Relaxed structures from a DFT study of the aqueous cleavage of the Ge-Si bond of Ge(GeH3)(SiH3)(OH)-SiH3 (a cluster model of SiGe) by F⁻; 3 further explicit waters

They can include metastable forms and fragments. Learned potentials proposed many of the starting structures.

The products' complex (1 F, 2 Ge, 16 H, 4 O and 2 Si atoms, charge -1, singlet), relaxed in B3LYP-D4 in a continuum of water:
25
pbc="F F F"
O -1.647 -0.435 1.986
Ge -0.831 0.548 0.641
Si -1.409 -0.09 -1.589
Ge 0.111 2.68 1.363
Si 2.666 0.864 -1.603
F -2.644 1.546 0.579
O -1.91 -3.055 1.067
O 0.682 -3.053 -0.055
O 0.762 -0.538 0.767
H -2.527 -0.042 2.109
H -1.527 1.125 -2.437
H -2.728 -0.776 -1.576
H -0.419 -1 -2.225
H 1.615 2.578 1.706
H -0.05 3.743 0.255
H -0.633 3.191 2.617
H 3.354 1.013 -0.3
H 3.5 1.497 -2.659
H 2.488 -0.569 -1.933
H 1.353 1.55 -1.568
H -1.869 -2.139 1.428
H 0.763 -2.101 0.248
H -1.039 -3.162 0.626
H 1.266 -0.367 1.575
H 0.674 -3.005 -1.022

An intermediate (1 F, 2 Ge, 16 H, 4 O and 2 Si atoms, charge -1, singlet), relaxed in B3LYP-D4 in a continuum of water:
25
pbc="F F F"
O 1.037 0.074 1.681
Ge 0.639 -1.389 0.678
Si -1.33 -2.369 1.635
Ge 1.3 -1.065 -1.657
Si -2.408 -0.355 -1.074
F 1.981 -2.517 1.259
O -1.059 1.825 1.138
O 2.759 1.725 0.341
O 0.608 3.136 -0.595
H -0.33 1.279 1.513
H -2.075 -1.35 2.409
H -0.886 -3.443 2.569
H -2.173 -2.983 0.585
H 0.7 0.229 -2.223
H 2.841 -0.977 -1.682
H 0.843 -2.275 -2.488
H -1.943 -1.515 -1.944
H -3.851 -0.817 -0.89
H -2.659 0.641 -2.205
H -1.502 1.165 0.537
H 1.723 0.634 1.233
H 2.049 2.281 -0.068
H 3.171 1.253 -0.4
H -0.058 2.734 0.022
H 0.624 4.079 -0.374
